Relaxed crystal structures

Li4P2O8·4H2O (P21/c), relaxed in r2SCAN+rVV10:
{"group": "P2_1/c", "cell": {"a": 7.849, "b": 4.923, "c": 13.277, "beta": 111.83}, "sites": [["Li", "4e", 0.0087, 0.0564, 0.3237], ["Li", "4e", 0.3811, 0.5737, 0.2489], ["H", "4e", 0.2208, 0.0455, 0.5187], ["H", "4e", 0.2903, 0.401, 0.4097], ["H", "4e", 0.2948, 0.6219, 0.9426], ["H", "4e", 0.4833, 0.4899, 0.4189], ["P", "4e", 0.1839, 0.0503, 0.1503], ["O", "4e", 0.0669, 0.5721, 0.7064], ["O", "4e", 0.0961, 0.5494, 0.5225], ["O", "4e", 0.187, 0.1408, 0.6506], ["O", "4e", 0.241, 0.0523, 0.4505], ["O", "4e", 0.3575, 0.5542, 0.3953], ["O", "4e", 0.3736, 0.5763, 0.683]]}

ScPO4·2H2O (P21/c), relaxed in r2SCAN+rVV10:
{"group": "P2_1/c", "cell": {"a": 5.403, "b": 10.228, "c": 10.169, "beta": 119.42}, "sites": [["Sc", "4e", 0.1178, 0.1752, 0.203], ["H", "4e", 0.0975, 0.0411, 0.7536], ["H", "4e", 0.359, 0.1591, 0.5244], ["H", "4e", 0.3661, 0.5475, 0.2937], ["H", "4e", 0.4125, 0.6863, 0.0239], ["P", "4e", 0.27, 0.6443, 0.6796], ["O", "4e", 0.0802, 0.6741, 0.7496], ["O", "4e", 0.147, 0.7079, 0.523], ["O", "4e", 0.1641, 0.5504, 0.265], ["O", "4e", 0.2908, 0.495, 0.6686], ["O", "4e", 0.3992, 0.1478, 0.4413], ["O", "4e", 0.4318, 0.2014, 0.7167]]}

Sr2P4O12·6H2O (P-1), relaxed in r2SCAN+rVV10:
{"group": "P-1", "cell": {"a": 6.525, "b": 7.298, "c": 8.538, "alpha": 102, "beta": 109.97, "gamma": 95.19}, "sites": [["Sr", "2i", 0.0977, 0.2544, 0.1898], ["H", "2i", 0.2272, 0.5083, 0.7383], ["H", "2i", 0.2527, 0.4628, 0.912], ["H", "2i", 0.3322, 0.321, 0.5696], ["H", "2i", 0.2849, 0.1403, 0.8957], ["H", "2i", 0.3408, 0.5282, 0.5545], ["H", "2i", 0.4818, 0.2949, 0.041], ["P", "2i", 0.2614, 0.8021, 0.26], ["P", "2i", 0.3387, 0.9042, 0.6237], ["O", "2i", 0.1434, 0.8982, 0.1261], ["O", "2i", 0.1903, 0.916, 0.7223], ["O", "2i", 0.1931, 0.8795, 0.4237], ["O", "2i", 0.2408, 0.5685, 0.8563], ["O", "2i", 0.2371, 0.4104, 0.531], ["O", "2i", 0.2424, 0.5928, 0.2207], ["O", "2i", 0.32, 0.2565, 0.9877], ["O", "2i", 0.4758, 0.1166, 0.6684], ["O", "2i", 0.4934, 0.7643, 0.6379]]}

Na4P4O12·4H2O (P-1), relaxed in r2SCAN+rVV10:
{"group": "P-1", "cell": {"a": 6.239, "b": 6.606, "c": 9.404, "alpha": 93, "beta": 103.86, "gamma": 107.59}, "sites": [["Na", "2i", 0.0743, 0.1696, 0.3699], ["Na", "2i", 0.2602, 0.4441, 0.093], ["H", "2i", 0.1665, 0.8712, 0.0687], ["H", "2i", 0.2074, 0.7845, 0.9269], ["H", "2i", 0.2084, 0.3387, 0.7696], ["H", "2i", 0.3301, 0.1938, 0.8486], ["P", "2i", 0.247, 0.7245, 0.4102], ["P", "2i", 0.4894, 0.9015, 0.7158], ["O", "2i", 0.0671, 0.8285, 0.4166], ["O", "2i", 0.1445, 0.7369, 0.0098], ["O", "2i", 0.1776, 0.5102, 0.3248], ["O", "2i", 0.2986, 0.9045, 0.7847], ["O", "2i", 0.2906, 0.1246, 0.1957], ["O", "2i", 0.3268, 0.3405, 0.8585], ["O", "2i", 0.3907, 0.7156, 0.5761], ["O", "2i", 0.4586, 0.8816, 0.3576]]}

Hg2P2O7·2H2O (P-1), relaxed in r2SCAN+rVV10:
{"group": "P-1", "cell": {"a": 6.814, "b": 7.395, "c": 7.926, "alpha": 84.36, "beta": 75.39, "gamma": 72.61}, "sites": [["Hg", "2i", 0.1975, 0.2288, 0.0226], ["Hg", "2i", 0.254, 0.642, 0.2512], ["H", "2i", 0.1687, 0.2785, 0.5078], ["H", "2i", 0.1867, 0.1055, 0.6378], ["H", "2i", 0.1969, 0.0397, 0.3675], ["H", "2i", 0.4233, 0.9656, 0.2485], ["P", "2i", 0.2263, 0.5285, 0.6839], ["P", "2i", 0.327, 0.7979, 0.8533], ["O", "2i", 0.0071, 0.4427, 0.2262], ["O", "2i", 0.1106, 0.171, 0.549], ["O", "2i", 0.1521, 0.7701, 0.0109], ["O", "2i", 0.2728, 0.4781, 0.4943], ["O", "2i", 0.2734, 0.7304, 0.6866], ["O", "2i", 0.2742, 0.9762, 0.255], ["O", "2i", 0.3119, 0.0077, 0.81], ["O", "2i", 0.37, 0.3833, 0.7825], ["O", "2i", 0.4549, 0.3167, 0.1303]]}

Na2LiP3O9·4H2O (P-1), relaxed in r2SCAN+rVV10:
{"group": "P-1", "cell": {"a": 6.844, "b": 9.225, "c": 9.699, "alpha": 95.32, "beta": 104.21, "gamma": 108.02}, "sites": [["Na", "2i", 0.0634, 0.45, 0.3459], ["Na", "2i", 0.3139, 0.8397, 0.5327], ["Li", "2i", 0.1227, 0.2392, 0.116], ["H", "2i", 0.0286, 0.9457, 0.1334], ["H", "2i", 0.0728, 0.7186, 0.2054], ["H", "2i", 0.1782, 0.054, 0.2784], ["H", "2i", 0.242, 0.8118, 0.8392], ["H", "2i", 0.2424, 0.7099, 0.9545], ["H", "2i", 0.2947, 0.7048, 0.2311], ["H", "2i", 0.4081, 0.0608, 0.1784], ["H", "2i", 0.4684, 0.0516, 0.826], ["P", "2i", 0.224, 0.2012, 0.5296], ["P", "2i", 0.3141, 0.2792, 0.8395], ["P", "2i", 0.4252, 0.5209, 0.6767], ["O", "2i", 0.0278, 0.2206, 0.4407], ["O", "2i", 0.1398, 0.0473, 0.173], ["O", "2i", 0.1437, 0.7324, 0.8755], ["O", "2i", 0.1609, 0.2435, 0.9281], ["O", "2i", 0.1822, 0.6983, 0.278], ["O", "2i", 0.188, 0.1681, 0.6845], ["O", "2i", 0.2648, 0.5834, 0.5956], ["O", "2i", 0.3122, 0.0877, 0.4719], ["O", "2i", 0.3347, 0.449, 0.805], ["O", "2i", 0.3449, 0.3827, 0.2649], ["O", "2i", 0.42, 0.3656, 0.582], ["O", "2i", 0.447, 0.944, 0.7901], ["O", "2i", 0.4706, 0.7365, 0.1104]]}

K4P2O6·4H2O (Cc), relaxed in r2SCAN+rVV10:
{"group": "Cc", "cell": {"a": 8.031, "b": 12.185, "c": 11.629, "beta": 91.84}, "sites": [["K", "4a", 0, 0.0338, 0], ["K", "4a", 0.0126, 0.3761, 0.0641], ["K", "4a", 0.2384, 0.3876, 0.7416], ["K", "4a", 0.369, 0.1948, 0.0383], ["H", "4a", 0.0528, 0.4633, 0.4119], ["H", "4a", 0.1259, 0.1749, 0.8319], ["H", "4a", 0.1461, 0.197, 0.509], ["H", "4a", 0.1844, 0.1616, 0.637], ["H", "4a", 0.1966, 0.38, 0.394], ["H", "4a", 0.304, 0.3535, 0.2195], ["H", "4a", 0.4589, 0.421, 0.1925], ["H", "4a", 0.4698, 0.2569, 0.3609], ["P", "4a", 0.1409, 0.1707, 0.2905], ["P", "4a", 0.2859, 0.0191, 0.2866], ["O", "4a", 0.0134, 0.1597, 0.3851], ["O", "4a", 0.0639, 0.1826, 0.1697], ["O", "4a", 0.0886, 0.2336, 0.8842], ["O", "4a", 0.1591, 0.0684, 0.7411], ["O", "4a", 0.1723, 0.4511, 0.4302], ["O", "4a", 0.1961, 0.2227, 0.5822], ["O", "4a", 0.2652, 0.2646, 0.3199], ["O", "4a", 0.3424, 0.0096, 0.9103], ["O", "4a", 0.3448, 0.4069, 0.162], ["O", "4a", 0.4273, 0.0369, 0.205]]}

LaP3O9·3H2O (P-6), relaxed in r2SCAN+rVV10:
{"group": "P-6", "cell": {"a": 6.604, "c": 6.193}, "sites": [["La", "1a", 0, 0, 0], ["H", "6l", 0.04, 0.5003, 0.1233], ["P", "3k", 0.3859, 0.2849, 0.5], ["O", "3j", 0.0277, 0.4041, 0], ["O", "3k", 0.4707, 0.097, 0.5], ["O", "6l", 0.2659, 0.2698, 0.2924]]}

InPO4·H2O (P-1), relaxed in r2SCAN+rVV10:
{"group": "P-1", "cell": {"a": 5.388, "b": 5.521, "c": 6.513, "alpha": 97.83, "beta": 94.93, "gamma": 107.35}, "sites": [["In", "2i", 0.1374, 0.233, 0.2231], ["H", "2i", 0.4054, 0.8556, 0.2656], ["H", "2i", 0.4187, 0.8759, 0.7862], ["P", "2i", 0.2314, 0.3753, 0.7458], ["O", "2i", 0.069, 0.2694, 0.5329], ["O", "2i", 0.1456, 0.1597, 0.8838], ["O", "2i", 0.1773, 0.6194, 0.8487], ["O", "2i", 0.4236, 0.0398, 0.2739], ["O", "2i", 0.4719, 0.5682, 0.2598]]}

Ca2Zn(PO4)2·2H2O (P-1), relaxed in r2SCAN+rVV10:
{"group": "P-1", "cell": {"a": 5.449, "b": 5.697, "c": 6.71, "alpha": 107.13, "beta": 97.47, "gamma": 108.77}, "sites": [["Ca", "2i", 0.3481, 0.6975, 0.2366], ["Zn", "1a", 0, 0, 0], ["H", "2i", 0.083, 0.1699, 0.6848], ["H", "2i", 0.1454, 0.1258, 0.3972], ["P", "2i", 0.3323, 0.6636, 0.7539], ["O", "2i", 0.0703, 0.9491, 0.2784], ["O", "2i", 0.0993, 0.6562, 0.8668], ["O", "2i", 0.2804, 0.3753, 0.6106], ["O", "2i", 0.3634, 0.8433, 0.6228], ["O", "2i", 0.4111, 0.2561, 0.067]]}

CsNa3P4O12·4H2O (Imm2), relaxed in r2SCAN+rVV10:
{"group": "Imm2", "cell": {"a": 7.728, "b": 14.273, "c": 6.856}, "sites": [["Cs", "2a", 0, 0, -0.0103], ["Na", "2b", 0, 0.5, 0.3274], ["Na", "4d", 0, 0.2796, 0.2727], ["H", "8e", 0.1, 0.2429, 0.9007], ["H", "8e", 0.0997, 0.3592, 0.6568], ["P", "8e", 0.1962, 0.1023, 0.5026], ["O", "4c", 0.2034, 0, 0.4006], ["O", "4d", 0, 0.1067, 0.579], ["O", "4d", 0, 0.2134, 0.9611], ["O", "4d", 0, 0.3695, 0.5721], ["O", "8e", 0.1956, 0.3951, 0.1805], ["O", "8e", 0.2224, 0.1702, 0.3398]]}

LiZnPO4·H2O (Pna21), relaxed in r2SCAN+rVV10:
{"group": "Pna2_1", "cell": {"a": 10.689, "b": 7.896, "c": 4.913}, "sites": [["Li", "4a", 0.1851, 0.1818, 0], ["Zn", "4a", 0.1206, 0.3752, 0.4999], ["H", "4a", -0.0028, 0.9879, 0.5988], ["H", "4a", 0.0394, 0.8167, 0.4825], ["P", "4a", 0.1654, 0.5919, 0.9978], ["O", "4a", 0.0162, 0.0891, 0.9448], ["O", "4a", 0.0473, 0.6889, 0.9153], ["O", "4a", 0.1602, 0.4096, 0.8825], ["O", "4a", 0.1776, 0.5801, 0.3112], ["O", "4a", 0.2196, 0.1827, 0.3801]]}

KMgPO4·H2O (Pmn21), relaxed in r2SCAN+rVV10:
{"group": "Pmn2_1", "cell": {"a": 5.549, "b": 8.15, "c": 4.731}, "sites": [["K", "2a", 0, 0.043, 0], ["Mg", "2a", 0, 0.483, 0.1301], ["H", "4b", 0.1402, 0.3001, 0.5543], ["P", "2a", 0, 0.7124, 0.5601], ["O", "2a", 0, 0.2876, 0.4314], ["O", "2a", 0, 0.6821, 0.879], ["O", "2a", 0, 0.8948, 0.4958], ["O", "4b", 0.2214, 0.6248, 0.4196]]}

KMgPO4·H2O (Pc), relaxed in r2SCAN+rVV10:
{"group": "Pn", "cell": {"a": 5.531, "b": 8.139, "c": 4.764, "beta": 92.5}, "sites": [["K", "2a", 0, 0.0418, 0], ["Mg", "2a", 0.0087, 0.4848, 0.1319], ["H", "2a", 0.1121, 0.3078, 0.5921], ["H", "2a", 0.8378, 0.2904, 0.4912], ["P", "2a", 0.0034, 0.7127, 0.5608], ["O", "2a", 0.0038, 0.2877, 0.4273], ["O", "2a", 0.0127, 0.6838, 0.8793], ["O", "2a", 0.0028, 0.8952, 0.4964], ["O", "2a", 0.2215, 0.6235, 0.4279], ["O", "2a", 0.7772, 0.6255, 0.4183]]}
